Relaxed structures: Fm-3m KI(110) on I-42d CuInS2(110)

4 cells of KI(110) on 3 of CuInS2(110), with [001] along [1-11]; the film is strained by −3.0% and −4.0% in the plane and +3.0% along its normal. The learned potential PET-MAD placed the film on the substrate, for up to three pairs of terminations. DFT then relaxed up to 6 Å on each side of the interface, with the rest of the substrate held and the rest of the film rigid, and the same atoms of each slab alone.

The interface (36 Cu, 32 I, 36 In, 32 K and 72 S atoms), relaxed in r2SCAN+rVV10:
208
Lattice="6.7768 0 0 -0.1764 19.1043 0 0 0 56" pbc="T T F"
S 1.046 3.769 6.826
S 5.505 10.137 6.826
S 3.187 16.505 6.826
S 5.702 0.843 6.949
S 3.384 7.211 6.949
S 1.066 13.579 6.949
Cu 5.923 2.984 7.626
In 1.35 5.997 7.558
Cu 3.605 9.352 7.626
In 5.809 12.365 7.558
Cu 1.288 15.72 7.626
In 3.491 18.733 7.558
Cu 2.058 3.312 8.808
Cu 6.517 9.68 8.808
Cu 4.199 16.048 8.808
S 4.342 3.916 8.895
S 2.024 10.284 8.895
S 6.483 16.652 8.895
In 0.067 0.03 8.975
In 4.526 6.399 8.975
In 2.209 12.767 8.975
S 2.329 0.976 9.115
S 0.012 7.344 9.115
S 4.471 13.712 9.115
S 1.138 4.064 10.8
S 5.597 10.432 10.8
S 3.279 16.8 10.8
Cu 3.407 -0.001 10.909
In 5.593 3.179 10.909
Cu 1.089 6.367 10.909
In 3.276 9.547 10.909
Cu 5.548 12.735 10.909
In 0.958 15.915 10.909
S 5.591 0.704 11.034
S 3.273 7.072 11.034
S 0.955 13.44 11.034
S 2.187 0.704 12.746
S 6.646 7.072 12.746
S 4.328 13.44 12.746
Cu 0 0 12.859
In 2.229 3.184 12.859
Cu 4.459 6.368 12.859
In -0.088 9.552 12.859
Cu 2.141 12.736 12.859
In 4.371 15.92 12.859
S 4.546 4.072 12.972
S 2.228 10.441 12.972
S -0.09 16.809 12.972
S 5.705 0.888 14.69
S 3.387 7.256 14.69
S 1.069 13.625 14.69
In 3.388 0 14.802
Cu 5.618 3.184 14.802
In 1.071 6.368 14.802
Cu 3.3 9.552 14.802
In 5.53 12.736 14.802
Cu 0.983 15.92 14.802
S 1.028 3.888 14.915
S 5.487 10.256 14.915
S 3.169 16.624 14.915
S 4.416 3.888 16.633
S 2.099 10.256 16.633
S 6.558 16.624 16.633
In 0 0 16.746
Cu 2.229 3.184 16.746
In 4.459 6.368 16.746
Cu -0.088 9.552 16.746
In 2.141 12.736 16.746
Cu 4.371 15.92 16.746
S 2.316 0.888 16.859
S -0.001 7.256 16.859
S 4.458 13.625 16.859
S 1.157 4.072 18.577
S 5.617 10.441 18.577
S 3.299 16.809 18.577
Cu 3.388 0 18.689
In 5.618 3.184 18.689
Cu 1.071 6.368 18.689
In 3.3 9.552 18.689
Cu 5.53 12.736 18.689
In 0.983 15.92 18.689
S 5.575 0.704 18.802
S 3.257 7.072 18.802
S 0.94 13.44 18.802
S 2.187 0.704 20.52
S 6.646 7.072 20.52
S 4.328 13.44 20.52
Cu 0 0 20.633
In 2.229 3.184 20.633
Cu 4.459 6.368 20.633
In -0.088 9.552 20.633
Cu 2.141 12.736 20.633
In 4.371 15.92 20.633
S 4.546 4.072 20.746
S 2.228 10.441 20.746
S -0.09 16.809 20.746
S 5.705 0.888 22.464
S 3.387 7.256 22.464
S 1.069 13.625 22.464
In 3.388 0 22.577
Cu 5.618 3.184 22.577
In 1.071 6.368 22.577
Cu 3.3 9.552 22.577
In 5.53 12.736 22.577
Cu 0.983 15.92 22.577
S 1.028 3.888 22.689
S 5.487 10.256 22.689
S 3.169 16.624 22.689
S 4.448 3.891 24.4
S 2.075 10.259 24.385
S 6.528 16.605 24.395
Cu 2.258 3.195 24.514
In 4.458 6.375 24.53
Cu 6.671 9.54 24.526
In 2.135 12.741 24.521
In 6.583 19.076 24.501
S 2.289 0.888 24.628
S 0.008 7.246 24.65
S 4.453 13.622 24.644
Cu 4.332 15.918 24.55
S 1.23 4.159 26.339
S 5.568 10.47 26.316
In 5.751 3.18 26.409
In 3.272 9.546 26.441
S 3.241 16.828 26.358
S 5.482 0.704 26.51
In 0.914 15.972 26.494
Cu 3.26 0.038 26.577
Cu 1.017 6.468 26.578
S 3.254 7.076 26.598
Cu 5.392 12.761 26.578
S 0.874 13.474 26.562
Cu 2.563 12.636 27.764
In 2.618 2.804 27.855
Cu 0.008 18.895 27.885
Cu 4.783 6.205 27.992
In 6.66 9.436 28.262
S 2.138 10.503 28.419
In 4.313 15.816 28.352
S 2.148 0.564 28.488
S 4.654 4.01 28.452
S -0.006 7.045 28.509
S 4.463 13.397 28.538
S 6.601 16.762 28.574
K 0.513 13.819 30.11
I 5.666 10.46 30.815
I 3.064 16.262 30.836
K 0.383 5.563 31.236
I 4.915 1.125 31.338
I 3.768 6.277 31.278
K 2.303 9.575 31.305
K 1.487 0.572 31.481
I 1.293 12.706 33.553
I 1.08 3.322 33.847
K 4.443 3.413 33.767
K 4.657 12.953 33.842
K 4.417 17.784 33.776
I 1.027 8.039 34.003
K 4.477 8.049 34.039
I 0.994 17.529 34.047
K 1.192 0.912 36.424
I 4.58 0.912 36.424
K 1.148 5.689 36.424
I 4.536 5.689 36.424
K 1.104 10.465 36.424
I 4.492 10.465 36.424
K 1.06 15.241 36.424
I 4.448 15.241 36.424
I 1.17 3.3 38.978
K 4.558 3.3 38.978
I 1.126 8.076 38.978
K 4.514 8.076 38.978
I 1.082 12.853 38.978
K 4.47 12.853 38.978
I 1.038 17.629 38.978
K 4.426 17.629 38.978
K 1.192 0.912 41.533
I 4.58 0.912 41.533
K 1.148 5.689 41.533
I 4.536 5.689 41.533
K 1.104 10.465 41.533
I 4.492 10.465 41.533
K 1.06 15.241 41.533
I 4.448 15.241 41.533
I 1.17 3.3 44.087
K 4.558 3.3 44.087
I 1.126 8.076 44.087
K 4.514 8.076 44.087
I 1.082 12.853 44.087
K 4.47 12.853 44.087
I 1.038 17.629 44.087
K 4.426 17.629 44.087
I 4.585 0.914 46.623
I 4.541 5.69 46.623
I 4.497 10.466 46.623
I 4.453 15.242 46.623
K 1.195 0.914 46.671
K 1.151 5.69 46.671
K 1.107 10.466 46.671
K 1.063 15.242 46.671
K 4.555 3.3 49.075
K 4.511 8.075 49.075
K 4.467 12.852 49.075
K 4.423 17.628 49.075
I 1.167 3.304 49.198
I 1.123 8.08 49.198
I 1.079 12.856 49.198
I 1.035 17.632 49.198

The strained slab of Fm-3m KI(110) alone (32 I and 32 K atoms), relaxed in r2SCAN+rVV10:
64
Lattice="6.7768 0 0 -0.1764 19.1043 0 0 0 32" pbc="T T F"
I 4.423 5.693 7.05
I 4.651 0.923 7.06
I 4.606 10.479 7.05
I 4.323 15.248 7.061
K 1.261 0.925 7.192
K 1.031 5.698 7.184
K 1.217 10.476 7.189
K 0.93 15.246 7.2
I 1.148 3.315 9.645
K 4.538 3.312 9.582
I 1.114 8.085 9.644
K 4.499 8.087 9.566
K 4.464 12.855 9.579
K 4.41 17.639 9.584
I 1.075 12.857 9.652
I 1.02 17.638 9.655
K 1.175 0.921 12.177
I 4.563 0.921 12.177
K 1.131 5.697 12.177
I 4.519 5.697 12.177
K 1.087 10.474 12.177
I 4.475 10.474 12.177
K 1.043 15.25 12.177
I 4.431 15.25 12.177
I 1.153 3.309 14.731
K 4.541 3.309 14.731
I 1.109 8.085 14.731
K 4.497 8.085 14.731
I 1.065 12.862 14.731
K 4.453 12.862 14.731
I 1.02 17.638 14.731
K 4.409 17.638 14.731
K 1.175 0.921 17.285
I 4.563 0.921 17.285
K 1.131 5.697 17.285
I 4.519 5.697 17.285
K 1.087 10.474 17.285
I 4.475 10.474 17.285
K 1.043 15.25 17.285
I 4.431 15.25 17.285
I 1.153 3.309 19.839
K 4.541 3.309 19.839
I 1.109 8.085 19.839
K 4.497 8.085 19.839
I 1.065 12.862 19.839
K 4.453 12.862 19.839
I 1.02 17.638 19.839
K 4.409 17.638 19.839
K 1.178 0.923 22.424
I 4.568 0.923 22.375
K 1.134 5.699 22.424
I 4.524 5.699 22.375
K 1.09 10.476 22.424
I 4.48 10.475 22.375
K 1.046 15.252 22.424
I 4.436 15.251 22.375
K 4.538 3.308 24.827
K 4.494 8.085 24.827
K 4.45 12.861 24.827
K 4.406 17.637 24.827
I 1.15 3.313 24.95
I 1.106 8.089 24.95
I 1.062 12.865 24.95
I 1.018 17.641 24.95
